Relaxed point defects in S2In2Se (R3m)

Each is one defect in a periodic cell, named by the atoms that it adds and removes. Nearby atoms may have rearranged, and its site needn't be the most stable one. Unless it was free, the lattice is the bulk crystal's, which may come from another functional.

One S vacancy (In20S19Se10, charge +2), loosely relaxed in r2SCAN+rVV10:
49
Lattice="-9.8439 3.41 0 -3.9376 -4.5467 -9.3505 -5.9063 -5.6834 9.3505" pbc="T T T"
S -3.97 -4.56 -9.223
In -9.889 -3.373 -8.221
In -5.879 -3.363 -8.23
S -9.901 -3.376 -5.779
S -5.903 -3.373 -5.79
S -13.792 -3.453 -5.708
In -9.795 -5.656 -4.262
In -5.923 -5.646 -4.271
In -7.911 -2.267 -4.263
In -11.823 -2.475 -4.097
In -4.132 -2.23 -4.139
Se -1.998 -1.214 -2.984
Se -15.804 -4.607 -2.905
Se -7.865 -4.528 -2.869
Se -13.753 -1.143 -2.916
Se -9.902 -1.121 -2.91
Se -11.785 -4.688 -2.761
Se -6.01 -1.072 -2.795
In -17.727 -5.667 -1.097
S -13.762 -3.391 0.041
S -11.874 -6.784 0.088
S -7.892 -6.783 0.072
S -9.812 -3.405 0.088
S -5.891 -3.401 0.07
S -11.777 0.037 0.09
S -7.904 -0.005 0.121
S -3.952 0.059 0.104
S -15.788 -6.772 0.217
In -9.867 -5.718 1.078
In -5.912 -5.714 1.055
In -11.786 -2.25 1.067
In -3.922 -2.234 1.062
In -13.837 -5.62 1.164
In -7.845 -2.287 1.153
In -9.818 1.174 1.197
S -9.835 -5.755 3.517
S -5.916 -5.749 3.501
S -11.756 -2.303 3.506
S -3.924 -2.22 3.5
S -13.8 -5.605 3.608
S -7.8 -2.308 3.59
In -13.752 -1.126 4.76
In -11.714 -4.578 5.028
In -7.886 -4.609 5.016
In -9.79 -1.229 5.116
In -15.628 -4.484 5.237
Se -5.797 -3.513 6.429
Se -9.795 -3.488 6.477
Se -13.674 -3.298 6.506

One S vacancy (In20S19Se10, charge -2), relaxed in r2SCAN+rVV10:
49
Lattice="-9.8439 3.41 0 -3.9376 -4.5467 -9.3505 -5.9063 -5.6834 9.3505" pbc="T T T"
In -9.707 -3.387 -8.311
S -9.843 -3.45 -5.872
S -5.989 -3.42 -5.864
S -11.901 -0.043 -5.921
S -13.784 -3.512 -5.84
In -3.976 -2.361 -4.397
In -11.877 -2.282 -4.383
In -9.842 -5.697 -4.268
In -5.884 -5.696 -4.325
In -7.885 -2.319 -4.293
Se -9.879 -1.177 -2.952
Se -1.998 -1.184 -2.958
Se -15.768 -4.551 -2.875
Se -7.865 -4.586 -2.885
Se -11.791 -4.529 -2.904
Se -13.79 -1.162 -2.895
Se -5.881 -1.166 -2.945
S -11.962 -6.612 0.022
S -7.673 -0.108 0.012
S -7.949 -6.92 0.12
S -15.949 -6.766 0.134
S -5.805 -3.41 0.1
S -13.782 -3.325 0.064
S -9.801 -3.344 0.069
S -11.63 0.103 0.125
S -3.704 0.076 0.103
In -11.409 -8.916 1
In -18.417 -6.038 1.011
In -9.889 -5.661 1.031
In -9.495 1.42 1.005
In -5.989 -5.724 1.072
In -13.962 -5.609 1.086
In -7.786 -2.28 1.129
In -11.779 -2.182 1.103
In -3.799 -2.211 1.098
S -13.824 -5.666 3.508
S -9.885 -5.668 3.468
S -5.92 -5.692 3.504
S -11.835 -2.283 3.526
S -7.87 -2.302 3.54
S -3.948 -2.298 3.526
In -15.775 -4.584 5.027
In -7.899 -4.582 5.047
In -11.828 -4.569 5.053
In -13.787 -1.159 5.089
In -9.848 -1.12 5.101
Se -9.861 -3.428 6.445
Se -5.931 -3.456 6.469
Se -13.814 -3.442 6.461

One S vacancy (In20S19Se10, charge +1, atomic moments summing to 0.7 μB), relaxed in r2SCAN+rVV10:
49
Lattice="-9.8439 3.41 0 -3.9376 -4.5467 -9.3505 -5.9063 -5.6834 9.3505" pbc="T T T"
S -4.004 -4.569 -9.197
In -9.881 -3.387 -8.211
In -5.895 -3.381 -8.22
S -9.898 -3.402 -5.768
S -5.897 -3.368 -5.776
S -13.761 -3.436 -5.729
In -9.803 -5.677 -4.28
In -5.911 -5.656 -4.287
In -7.906 -2.282 -4.258
In -11.822 -2.487 -4.096
In -4.123 -2.22 -4.125
Se -1.979 -1.211 -2.999
Se -15.766 -4.581 -2.922
Se -7.861 -4.547 -2.878
Se -13.747 -1.14 -2.918
Se -9.903 -1.123 -2.922
Se -11.785 -4.698 -2.766
Se -6.009 -1.089 -2.778
In -17.725 -5.653 -1.066
S -11.835 -6.79 0.108
S -7.884 -6.748 0.135
S -13.779 -3.41 0.058
S -9.837 -3.388 0.07
S -5.89 -3.385 0.06
S -11.791 0.019 0.071
S -7.906 0.014 0.098
S -3.958 0.048 0.093
S -15.762 -6.799 0.26
In -9.848 -5.687 1.102
In -5.909 -5.684 1.072
In -11.811 -2.255 1.066
In -7.864 -2.269 1.112
In -3.917 -2.236 1.051
In -13.816 -5.657 1.165
In -9.839 1.175 1.183
S -9.856 -5.735 3.54
S -5.894 -5.737 3.51
S -11.766 -2.303 3.499
S -7.833 -2.285 3.544
S -3.918 -2.233 3.485
S -13.787 -5.638 3.604
In -13.746 -1.124 4.807
In -7.883 -4.586 5.002
In -11.735 -4.571 5.057
In -9.802 -1.217 5.101
In -15.608 -4.489 5.211
Se -5.847 -3.485 6.397
Se -9.791 -3.475 6.477
Se -13.675 -3.331 6.494

One Se vacancy (In20S20Se9, charge +2), relaxed in r2SCAN+rVV10:
49
Lattice="-9.8439 3.41 0 -3.9376 -4.5467 -9.3505 -5.9063 -5.6834 9.3505" pbc="T T T"
In -5.902 -3.407 -8.271
S -9.676 -3.494 -5.957
S -5.835 -3.441 -5.818
S -13.769 -3.328 -5.811
S -11.878 -0.044 -5.827
In -6.147 -5.832 -4.614
In -11.548 -2.415 -4.634
In -3.926 -2 -4.623
In -9.868 -5.72 -4.214
In -7.857 -2.25 -4.224
Se -7.782 -4.582 -2.953
Se -15.695 -4.426 -2.914
Se -11.821 -4.43 -2.933
Se -9.94 -1.182 -2.931
Se -5.809 -1.222 -2.922
Se -2.041 -1.244 -2.932
S -15.753 -6.762 0.045
S -11.853 -6.81 0.045
S -9.845 -3.357 0.034
S -5.944 -3.442 0.03
S -7.91 -0.021 0.046
S -3.909 0.007 -0.016
S -0.026 0 -0.009
S -7.857 -6.815 0.059
S -13.787 -3.378 0.097
S -11.811 -0.022 0.065
In -9.854 -5.66 0.993
In -3.963 -2.272 1.003
In -5.908 1.147 0.964
In -17.764 -5.689 1.071
In -9.856 1.165 1.086
In -13.789 -5.656 1.153
In -5.913 -5.676 1.179
In -11.808 -2.28 1.168
In -7.871 -2.282 1.15
S -9.847 -5.514 3.427
S -4.081 -2.378 3.431
S -13.776 -5.679 3.579
S -5.917 -5.701 3.603
S -7.877 -2.25 3.574
S -11.821 -2.249 3.59
In -15.724 -4.546 5.118
In -11.815 -4.526 5.139
In -7.84 -4.545 5.149
In -9.837 -1.165 5.123
In -13.756 -1.179 5.166
Se -9.825 -3.426 6.514
Se -5.879 -3.424 6.535
Se -13.766 -3.439 6.555

One Se vacancy (In20S20Se9, charge -2), loosely relaxed in r2SCAN+rVV10:
49
Lattice="-9.8439 3.41 0 -3.9376 -4.5467 -9.3505 -5.9063 -5.6834 9.3505" pbc="T T T"
S -4.247 -4.49 -9.197
In -6.365 -3.103 -8.164
S -13.721 -3.493 -5.901
S -11.864 0.029 -5.851
S -9.791 -3.393 -5.821
S -5.758 -3.521 -5.703
In -3.962 -2.017 -4.668
In -9.699 -5.608 -4.332
In -7.849 -2.302 -4.33
In -12.219 -2.071 -3.892
In -5.364 -5.437 -3.844
Se -5.852 -1.157 -2.968
Se -2.052 -1.188 -3.004
Se -15.607 -4.516 -2.866
Se -11.734 -4.511 -2.928
Se -9.885 -1.11 -2.909
Se -7.739 -4.531 -2.825
S -11.615 -6.644 -0.435
S -7.825 -6.934 0.014
S -9.833 -3.336 -0.007
S -4.092 -0.208 -0.036
S -11.918 -0.099 0.026
S -7.934 0 0.041
S -15.885 -6.895 0.076
S -5.927 -3.549 0.077
S -13.776 -3.622 0.157
In -9.823 -5.695 0.859
In -13.64 -6.168 1.099
In -17.899 -5.807 1.072
In -5.885 -5.848 1.117
In -11.858 -2.369 1.105
In -7.871 -2.275 1.068
In -9.967 1.148 1.057
In -5.902 1.053 1.116
In -4.003 -2.357 1.166
S -9.86 -5.525 3.307
S -5.889 -5.672 3.526
S -13.762 -5.632 3.535
S -7.782 -2.261 3.484
S -11.796 -2.243 3.52
S -3.833 -2.22 3.551
In -15.738 -4.548 5.043
In -7.815 -4.518 5.034
In -9.75 -1.091 5.005
In -11.873 -4.505 5.07
In -13.683 -1.021 5.05
Se -9.82 -3.415 6.38
Se -5.845 -3.385 6.407
Se -13.808 -3.329 6.456

One In vacancy (In19S20Se10, charge -3), loosely relaxed in r2SCAN+rVV10:
49
Lattice="-9.8439 3.41 0 -3.9376 -4.5467 -9.3505 -5.9063 -5.6834 9.3505" pbc="T T T"
In -5.785 -3.464 -8.305
In -9.84 -3.26 -8.287
S -13.8 -3.428 -5.865
S -9.826 -3.422 -5.852
S -5.919 -3.426 -5.865
S -11.794 -0.004 -5.848
In -3.812 -2.351 -4.371
In -11.795 -2.144 -4.364
In -9.842 -5.662 -4.301
In -5.876 -5.676 -4.304
In -7.849 -2.269 -4.311
Se -11.804 -4.484 -2.955
Se -5.823 -1.193 -2.951
Se -15.756 -4.554 -2.917
Se -7.856 -4.549 -2.922
Se -13.788 -1.165 -2.856
Se -9.791 -1.171 -2.863
S -7.885 -6.91 0.06
S -19.585 -6.753 0.09
S -15.843 -6.76 0.076
S -11.806 -6.815 0.092
S -13.8 -3.425 0.097
S -9.864 -3.414 0.079
S -5.913 -3.412 0.084
S -11.815 -0.002 0.079
S -7.867 0.023 0.076
S -3.946 0.014 0.085
In -9.831 1.285 1.05
In -13.888 -5.775 1.06
In -9.744 -5.772 1.064
In -6.033 -5.773 1.065
In -11.837 -2.282 1.105
In -7.89 -2.251 1.078
In -3.944 -2.253 1.092
S -13.76 -5.694 3.492
S -9.848 -5.652 3.497
S -5.907 -5.652 3.498
S -11.821 -2.266 3.52
S -7.883 -2.261 3.495
S -3.941 -2.281 3.511
In -15.849 -4.625 4.996
In -7.88 -4.575 5.049
In -11.819 -4.583 5.065
In -13.801 -1.166 5.083
In -9.835 -1.114 5.055
Se -13.823 -3.465 6.402
Se -9.839 -3.405 6.423
Se -5.922 -3.396 6.433
Se -7.867 -6.808 6.481

One interstitial S atom (In20S21Se10, charge -2), loosely relaxed in r2SCAN+rVV10:
51
Lattice="-9.8439 3.41 0 -3.9376 -4.5467 -9.3505 -5.9063 -5.6834 9.3505" pbc="T T T"
In -9.832 -3.38 -8.21
In -5.825 -3.337 -8.17
S -6.695 -3.933 -5.979
S -11.005 -0.473 -6.003
S -9.927 -3.539 -5.778
S -13.814 -3.391 -5.842
In -5.965 -5.747 -4.3
In -11.748 -2.309 -4.292
In -7.889 -2.33 -4.337
In -9.789 -5.68 -4.197
In -3.908 -2.3 -4.231
Se -13.766 -1.16 -3.006
Se -5.874 -1.14 -3.04
Se -15.725 -4.573 -2.883
Se -9.762 -1.158 -2.87
Se -7.851 -4.557 -2.799
Se -11.81 -4.539 -2.844
S -11.878 -6.795 -0.058
S -15.821 -6.84 -0.007
S -7.84 -6.782 -0.041
S -13.792 -3.383 0.038
S -9.867 -3.378 -0.026
S -3.963 0.023 0.01
S -9.876 3.351 -0.029
S -5.929 -3.349 0.09
S -11.877 0.023 0.075
S -7.878 -0.008 0.091
In -13.856 -5.716 1.021
In -9.873 -5.794 1.147
In -5.924 -5.657 1.064
In -11.797 -2.29 1.101
In -9.867 1.136 1.086
In -17.857 -5.605 1.185
In -7.96 -2.298 1.157
In -3.964 -2.178 1.168
S -9.872 -7.926 2.636
S -9.762 -4.668 3.29
S -13.559 -5.699 3.431
S -5.933 -5.727 3.479
S -11.879 -2.107 3.515
S -4.051 -2.433 3.574
S -7.776 -2.104 3.567
In -15.657 -4.624 4.96
In -11.719 -4.498 4.968
In -7.862 -4.498 5.028
In -13.802 -1.176 5.089
In -9.81 -1.137 5.061
Se -7.828 -6.852 6.302
Se -13.74 -3.479 6.393
Se -5.908 -3.458 6.494
Se -9.823 -3.394 6.485

One interstitial S atom (In20S21Se10, charge -1, atomic moments summing to 0.7 μB), relaxed in r2SCAN+rVV10:
51
Lattice="-9.8439 3.41 0 -3.9376 -4.5467 -9.3505 -5.9063 -5.6834 9.3505" pbc="T T T"
In -5.982 -3.436 -8.481
S -6.479 -3.754 -6.064
S -13.766 -3.356 -5.874
S -11.08 -0.326 -5.919
S -9.82 -3.48 -5.835
In -5.902 -5.729 -4.333
In -9.772 -5.64 -4.251
In -11.719 -2.257 -4.305
In -7.879 -2.242 -4.333
In -3.823 -2.225 -4.154
Se -13.751 -1.136 -3.007
Se -5.862 -1.131 -3.003
Se -15.694 -4.539 -2.897
Se -11.772 -4.497 -2.893
Se -7.799 -4.515 -2.896
Se -9.756 -1.134 -2.842
S -11.929 -6.784 -0.065
S -4.08 -0.064 -0.078
S -9.887 3.315 -0.082
S -15.875 -6.845 0.008
S -9.904 -3.473 0.014
S -11.898 -0.042 0.035
S -7.923 -6.837 0.064
S -13.838 -3.423 0.059
S -5.986 -3.428 0.069
S -7.934 -0.061 0.062
In -13.918 -5.742 1.069
In -5.965 -5.709 1.11
In -11.83 -2.34 1.099
In -7.996 -2.348 1.142
In -4.008 -2.28 1.094
In -9.916 1.094 1.059
In -5.976 1.135 1.086
In -9.956 -5.862 1.232
In -17.922 -5.674 1.226
S -10.084 -8.107 2.718
S -9.718 -4.873 3.423
S -13.554 -5.669 3.468
S -5.883 -5.678 3.526
S -3.978 -2.327 3.513
S -11.824 -2.123 3.513
S -7.772 -2.109 3.547
In -15.594 -4.568 5.045
In -11.683 -4.473 5.038
In -7.793 -4.448 5.081
In -13.74 -1.127 5.06
In -9.781 -1.105 5.052
Se -7.762 -6.796 6.389
Se -13.681 -3.414 6.435
Se -5.829 -3.389 6.481
Se -9.773 -3.348 6.51

One interstitial Se atom (In20S20Se11, charge -2), loosely relaxed in r2SCAN+rVV10:
51
Lattice="-9.8439 3.41 0 -3.9376 -4.5467 -9.3505 -5.9063 -5.6834 9.3505" pbc="T T T"
In -9.83 -3.389 -8.209
In -5.83 -3.352 -8.185
S -6.747 -3.963 -6.007
S -10.928 -0.502 -6.034
S -9.94 -3.549 -5.778
S -13.819 -3.376 -5.845
In -7.895 -2.332 -4.352
In -5.975 -5.748 -4.315
In -11.753 -2.298 -4.31
In -9.791 -5.676 -4.189
In -3.919 -2.29 -4.019
Se -13.772 -1.207 -2.96
Se -5.93 -1.106 -2.993
Se -15.731 -4.574 -2.888
Se -11.817 -4.533 -2.851
Se -9.769 -1.158 -2.878
Se -7.846 -4.552 -2.802
S -11.873 -6.803 -0.077
S -7.835 -6.788 -0.06
S -9.871 -3.368 -0.058
S -15.801 -6.855 -0.028
S -13.788 -3.394 0.046
S -3.968 0.011 -0.002
S -9.862 3.35 -0.043
S -5.936 -3.353 0.097
S -11.876 0.029 0.075
S -7.881 -0.013 0.094
In -13.843 -5.729 1.019
In -9.869 -5.775 1.116
In -5.926 -5.666 1.06
In -11.793 -2.289 1.094
In -9.862 1.143 1.082
In -17.82 -5.621 1.165
In -7.973 -2.305 1.16
In -3.967 -2.184 1.173
Se -9.854 -7.925 2.745
S -9.756 -4.603 3.244
S -13.532 -5.708 3.428
S -5.944 -5.731 3.476
S -11.887 -2.091 3.505
S -4.064 -2.445 3.576
S -7.775 -2.086 3.569
In -11.714 -4.488 4.939
In -15.665 -4.624 4.957
In -7.866 -4.489 5.001
In -13.81 -1.178 5.09
In -9.815 -1.131 5.054
Se -7.789 -6.819 6.348
Se -13.741 -3.481 6.379
Se -5.915 -3.455 6.487
Se -9.823 -3.396 6.469

One interstitial Se atom (In20S20Se11, charge -1, atomic moments summing to 0.7 μB), relaxed in r2SCAN+rVV10:
51
Lattice="-9.8439 3.41 0 -3.9376 -4.5467 -9.3505 -5.9063 -5.6834 9.3505" pbc="T T T"
In -5.98 -3.439 -8.484
S -6.509 -3.774 -6.067
S -10.989 -0.388 -5.988
S -13.778 -3.344 -5.862
S -9.83 -3.501 -5.83
In -5.921 -5.73 -4.323
In -11.727 -2.254 -4.326
In -7.894 -2.256 -4.346
In -9.782 -5.646 -4.231
In -3.866 -2.232 -3.932
Se -13.752 -1.191 -2.952
Se -5.93 -1.092 -2.955
Se -15.703 -4.545 -2.893
Se -11.781 -4.49 -2.89
Se -7.81 -4.514 -2.884
Se -9.77 -1.135 -2.861
S -11.917 -6.792 -0.083
S -4.07 -0.073 -0.079
S -9.879 3.318 -0.092
S -15.838 -6.866 -0.036
S -7.908 -6.833 0.034
S -9.896 -3.45 -0.009
S -11.895 -0.026 0.043
S -13.826 -3.427 0.059
S -5.976 -3.42 0.072
S -7.933 -0.045 0.07
In -13.9 -5.748 1.06
In -5.957 -5.708 1.094
In -11.82 -2.332 1.098
In -7.991 -2.34 1.142
In -4.003 -2.278 1.117
In -9.911 1.109 1.068
In -5.961 1.133 1.089
In -9.941 -5.843 1.197
In -17.867 -5.687 1.172
Se -10.036 -8.112 2.827
S -9.732 -4.772 3.355
S -13.534 -5.678 3.46
S -5.899 -5.688 3.511
S -3.991 -2.337 3.533
S -11.839 -2.099 3.51
S -7.772 -2.093 3.546
In -15.617 -4.578 5.012
In -11.688 -4.467 5.008
In -7.812 -4.45 5.042
In -13.757 -1.131 5.069
In -9.787 -1.108 5.055
Se -7.738 -6.772 6.409
Se -13.701 -3.429 6.411
Se -9.779 -3.362 6.495
Se -5.854 -3.401 6.479

One interstitial In atom (In21S20Se10, charge +3), loosely relaxed in r2SCAN+rVV10:
51
Lattice="-9.8439 3.41 0 -3.9376 -4.5467 -9.3505 -5.9063 -5.6834 9.3505" pbc="T T T"
In -5.902 -3.364 -8.356
S -9.75 -3.529 -6.02
S -13.721 -3.4 -5.923
S -5.884 -3.418 -5.914
S -11.771 -0.021 -5.937
In -11.634 -2.362 -4.648
In -10.002 -5.807 -4.501
In -3.857 -2.263 -4.507
In -7.866 -2.223 -4.509
In -5.869 -5.766 -4.444
Se -11.721 -4.469 -3.003
Se -7.846 -4.54 -2.981
Se -13.738 -1.168 -2.977
Se -9.845 -1.228 -3.043
Se -5.868 -1.14 -2.979
Se -15.709 -4.506 -2.875
Se -2.008 -1.248 -2.888
In -5.866 -3.418 -1.879
S -15.762 -6.801 -0.061
S -11.816 -6.79 -0.067
S -7.916 -0.023 -0.072
S -3.909 -0.015 -0.07
S -7.872 -6.781 0.022
S -13.847 -3.388 0.019
S -9.895 -3.386 -0.013
S -11.844 0.021 -0.007
S -5.929 -3.403 0.57
In -5.912 1.13 0.891
In -17.755 -5.7 0.979
In -13.784 -5.707 1.009
In -9.872 -5.668 1.044
In -11.875 -2.262 1.048
In -9.851 1.184 0.992
In -8.099 -2.154 1.172
In -3.772 -2.139 1.193
In -5.936 -5.897 1.296
S -13.745 -5.62 3.438
S -9.863 -5.647 3.476
S -11.836 -2.102 3.471
S -8.02 -2.345 3.559
S -3.964 -2.27 3.581
S -5.909 -5.696 3.677
In -11.783 -4.33 4.763
In -15.714 -4.55 5.126
In -7.871 -4.608 5.233
In -13.768 -1.175 5.226
In -9.816 -1.143 5.18
Se -13.672 -3.516 6.464
Se -9.906 -3.473 6.462
Se -5.89 -3.349 6.492
S -5.934 -5.664 9.256

One interstitial In atom (In21S20Se10, charge +1), loosely relaxed in r2SCAN+rVV10:
51
Lattice="-9.8439 3.41 0 -3.9376 -4.5467 -9.3505 -5.9063 -5.6834 9.3505" pbc="T T T"
In -5.848 -3.298 -8.325
In -9.862 -3.269 -8.174
S -11.713 -0.019 -6.001
S -5.891 -3.44 -5.915
S -9.82 -3.439 -5.764
S -13.712 -3.401 -5.698
In -3.873 -2.255 -4.792
In -7.879 -2.29 -4.373
In -5.902 -5.731 -4.261
In -11.688 -2.306 -4.266
In -9.77 -5.702 -4.052
Se -5.836 -1.125 -3.119
Se -13.711 -1.093 -3.049
Se -9.77 -1.082 -2.931
Se -15.668 -4.53 -2.771
Se -11.739 -4.509 -2.764
Se -7.759 -4.473 -2.842
In -3.871 -2.226 -1.586
S -15.736 -6.785 -0.05
S -11.802 -6.751 -0.064
S -7.864 -6.788 -0.081
S -9.85 -3.312 0.016
S -9.868 3.364 0.01
S -13.783 -3.322 0.054
S -7.827 0.041 0.126
S -5.996 -3.409 0.286
S -11.707 -0.023 0.337
S -3.957 0.106 0.257
In -17.735 -5.654 0.924
In -9.815 -5.622 0.932
In -13.781 -5.634 1.003
In -5.963 -5.732 1.161
In -11.8 -2.335 1.219
In -7.953 -2.217 1.22
In -9.744 1.178 1.244
In -3.936 -2.252 1.293
S -13.705 -5.674 3.426
S -9.783 -5.589 3.359
S -5.827 -5.668 3.569
S -11.765 -2.219 3.631
S -7.835 -2.18 3.637
S -3.936 -2.289 3.694
In -15.62 -4.572 4.93
In -7.815 -4.46 4.978
In -11.745 -4.45 5.004
In -9.763 -1.141 5.231
In -13.712 -1.152 5.253
Se -7.833 -6.834 6.222
Se -13.73 -3.485 6.479
Se -9.772 -3.487 6.488
Se -5.891 -3.475 6.566

One interstitial In atom (In21S20Se10, charge +2, atomic moments summing to 0.7 μB), loosely relaxed in r2SCAN+rVV10:
51
Lattice="-9.8439 3.41 0 -3.9376 -4.5467 -9.3505 -5.9063 -5.6834 9.3505" pbc="T T T"
In -5.858 -3.334 -8.357
In -9.889 -3.329 -8.239
S -11.703 -0.027 -6.04
S -5.902 -3.477 -5.939
S -9.78 -3.492 -5.823
S -13.748 -3.381 -5.709
In -3.875 -2.251 -4.855
In -11.663 -2.323 -4.388
In -7.873 -2.312 -4.407
In -5.892 -5.73 -4.125
In -9.771 -5.702 -3.934
Se -13.661 -1.074 -3.053
Se -5.813 -1.138 -3.15
Se -9.784 -1.112 -2.988
Se -11.763 -4.47 -2.783
Se -7.752 -4.423 -2.775
Se -15.634 -4.565 -2.714
In -3.895 -2.231 -1.646
S -15.715 -6.823 -0.066
S -11.822 -6.775 -0.084
S -7.834 -6.737 -0.066
S -9.848 -3.276 0.022
S -9.856 3.377 -0.033
S -13.781 -3.321 0.055
S -7.901 0.033 0.097
S -3.959 -0.055 0.218
S -5.866 -3.317 0.288
S -11.866 0.086 0.326
In -17.708 -5.641 0.879
In -9.843 -5.615 0.911
In -13.78 -5.645 1
In -5.926 -5.691 1.172
In -11.819 -2.288 1.197
In -7.933 -2.208 1.223
In -9.796 1.217 1.224
In -3.955 -2.222 1.534
S -9.787 -5.575 3.338
S -13.685 -5.682 3.424
S -5.835 -5.652 3.591
S -11.772 -2.173 3.614
S -7.803 -2.186 3.641
S -3.939 -2.293 3.884
In -15.612 -4.589 4.909
In -7.808 -4.452 4.994
In -11.729 -4.435 4.953
In -9.758 -1.144 5.201
In -13.708 -1.175 5.347
Se -7.852 -6.86 6.217
Se -13.72 -3.532 6.477
Se -9.778 -3.489 6.471
Se -5.909 -3.498 6.636

S in place of one In atom (In19S21Se10, charge +1), loosely relaxed in r2SCAN+rVV10:
50
Lattice="-9.8439 3.41 0 -3.9376 -4.5467 -9.3505 -5.9063 -5.6834 9.3505" pbc="T T T"
S -3.968 -4.547 -9.281
In -9.855 -3.396 -8.244
In -5.936 -3.395 -8.243
S -13.811 -3.429 -5.814
S -5.922 -3.352 -5.823
S -9.854 -3.341 -5.823
S -11.86 -0.029 -5.817
In -5.973 -5.654 -4.419
In -9.787 -5.645 -4.42
In -11.797 -2.278 -4.23
In -3.947 -2.301 -4.225
In -7.868 -2.246 -4.236
Se -15.898 -4.67 -2.873
Se -11.818 -4.64 -2.95
Se -7.882 -4.566 -2.909
Se -13.849 -1.233 -2.898
Se -9.82 -1.052 -2.892
Se -5.908 -1.035 -2.898
S -11.835 -6.815 0.024
S -7.894 -6.833 0.01
S -13.804 -3.408 0.029
S -9.846 -3.403 -0.028
S -5.897 -3.41 0.005
S -11.846 0.003 0.03
S -7.896 0.043 0.038
S -3.959 0.039 0.018
S -15.761 -6.799 0.065
In -9.853 -5.669 1.044
In -7.872 -2.273 1.022
In -17.746 -5.674 1.115
In -13.788 -5.663 1.11
In -5.941 -5.682 1.088
In -11.807 -2.282 1.074
In -3.957 -2.238 1.09
In -9.89 1.125 1.109
S -9.828 -5.743 3.464
S -5.927 -5.716 3.491
S -13.77 -5.643 3.535
S -11.73 -2.314 3.477
S -7.797 -2.298 3.453
S -3.943 -2.21 3.493
In -7.841 -4.636 4.918
In -15.793 -4.522 4.937
In -11.707 -4.51 4.936
In -9.816 -1.211 4.91
S -13.751 -1.143 5.487
Se -7.851 -6.826 6.441
Se -9.72 -3.429 6.389
Se -5.699 -3.53 6.477
Se -13.733 -3.222 6.481

Se in place of one In atom (In19S20Se11, charge +1), loosely relaxed in r2SCAN+rVV10:
50
Lattice="-9.8439 3.41 0 -3.9376 -4.5467 -9.3505 -5.9063 -5.6834 9.3505" pbc="T T T"
S -3.963 -4.543 -9.29
In -9.858 -3.4 -8.241
In -5.933 -3.402 -8.241
S -13.797 -3.42 -5.818
S -9.852 -3.354 -5.82
S -5.913 -3.361 -5.82
S -11.847 -0.02 -5.82
In -9.805 -5.647 -4.374
In -5.94 -5.649 -4.375
In -11.795 -2.271 -4.246
In -7.862 -2.253 -4.248
In -3.935 -2.296 -4.235
Se -15.838 -4.633 -2.909
Se -11.813 -4.61 -2.93
Se -7.872 -4.557 -2.906
Se -13.821 -1.209 -2.888
Se -9.818 -1.087 -2.882
Se -5.898 -1.075 -2.888
S -11.828 -6.819 0.032
S -7.899 -6.83 0.015
S -13.811 -3.411 0.027
S -9.849 -3.401 -0.014
S -5.905 -3.406 0.01
S -11.838 0.003 0.028
S -7.898 0.036 0.036
S -3.96 0.035 0.021
S -15.762 -6.804 0.061
In -7.88 -2.269 1.044
In -17.743 -5.676 1.112
In -13.788 -5.67 1.108
In -9.855 -5.667 1.061
In -5.941 -5.678 1.08
In -11.82 -2.28 1.065
In -3.954 -2.246 1.076
In -9.882 1.132 1.108
S -13.773 -5.654 3.529
S -9.83 -5.733 3.481
S -5.963 -5.731 3.491
S -11.713 -2.331 3.476
S -7.81 -2.287 3.471
S -3.934 -2.176 3.486
In -7.864 -4.612 4.967
In -15.782 -4.549 4.983
In -11.726 -4.542 4.976
In -9.806 -1.186 4.95
Se -13.757 -1.136 5.241
Se -7.85 -6.825 6.45
Se -5.769 -3.493 6.445
Se -9.759 -3.42 6.408
Se -13.741 -3.286 6.439

In in place of one S atom (In21S19Se10, charge +1), loosely relaxed in r2SCAN+rVV10:
50
Lattice="-9.8439 3.41 0 -3.9376 -4.5467 -9.3505 -5.9063 -5.6834 9.3505" pbc="T T T"
In -5.81 -3.477 -8.553
S -5.942 -3.493 -6.07
S -9.882 -3.271 -5.893
S -11.832 0.015 -5.703
S -13.775 -3.444 -5.647
In -4.129 -2.401 -4.551
In -9.878 -5.479 -4.496
In -5.916 -5.704 -4.264
In -7.95 -2.252 -4.304
In -11.918 -2.221 -4.09
Se -7.912 -4.546 -2.965
Se -5.916 -1.152 -3.003
Se -11.747 -4.559 -2.829
Se -15.8 -4.53 -2.796
Se -9.851 -1.13 -2.816
Se -13.887 -1.021 -2.826
S -11.88 -6.74 0.028
S -3.961 -0.136 -0.041
S -15.649 -6.808 0.099
S -5.887 -3.536 0.112
S -9.807 -3.411 0.097
S -13.718 -3.318 0.113
S -7.783 -0.052 0.067
S -7.914 -7.151 0.206
S -11.541 0.168 0.268
In -9.824 -5.757 0.986
In -5.78 1.096 1.027
In -5.971 -5.831 1.143
In -7.807 -2.297 1.11
In -3.874 -2.35 1.098
In -17.829 -6.21 1.248
In -13.756 -5.596 1.161
In -11.717 -2.178 1.17
In -9.429 1.442 1.305
S -9.795 -5.735 3.437
S -3.999 -2.268 3.531
S -7.894 -2.222 3.541
S -5.902 -5.705 3.587
S -13.791 -5.577 3.602
S -11.829 -2.286 3.619
In -11.687 -4.623 4.905
In -7.904 -4.507 4.938
In -15.798 -4.56 5.144
In -13.768 -1.091 5.071
In -9.859 -1.109 5.25
Se -7.963 -6.786 6.449
Se -5.945 -3.343 6.416
Se -9.877 -3.474 6.455
Se -13.957 -3.297 6.699
In -6.201 -5.496 7.93
